Relaxed structures from a DFT study of gaseous Si(CF3)Cl2; name: dichloro(trifluoromethyl)silicon

They can include metastable forms and fragments. An ion may have rearranged or come apart. Learned potentials proposed many of the starting structures.

The neutral form of Si(CF3)Cl2 (1 C, 2 Cl, 3 F and 1 Si atoms, doublet), relaxed in ωB97X-D3(BJ):
7
pbc="F F F"
Si 0.019 0.242 -1.17
F -0.099 0.313 1.582
C 0.018 -0.591 0.592
F 1.158 -1.277 0.804
F -1.006 -1.458 0.716
Cl -1.717 1.288 -1.308
Cl 1.627 1.483 -1.216

The cation of Si(CF3)Cl2 (1 C, 2 Cl, 3 F and 1 Si atoms, charge +1, singlet), relaxed in ωB97X-D3(BJ):
7
pbc="F F F"
Si 0.007 0.356 -0.965
F -0.048 0.7 1.676
C -0.007 -0.347 0.852
F 1.098 -1.046 1.068
F -1.076 -1.107 1.033
Cl -1.672 0.54 -1.922
Cl 1.699 0.904 -1.743

The anion of Si(CF3)Cl2 (1 C, 2 Cl, 3 F and 1 Si atoms, charge -1, singlet), relaxed in ωB97X-D3(BJ):
7
pbc="F F F"
Si 0.069 -0.385 -1.332
F -0.099 0.815 1.322
C 0.006 -0.368 0.666
F 1.122 -0.97 1.192
F -1.044 -1.125 1.123
Cl -1.676 0.899 -1.536
Cl 1.623 1.134 -1.435
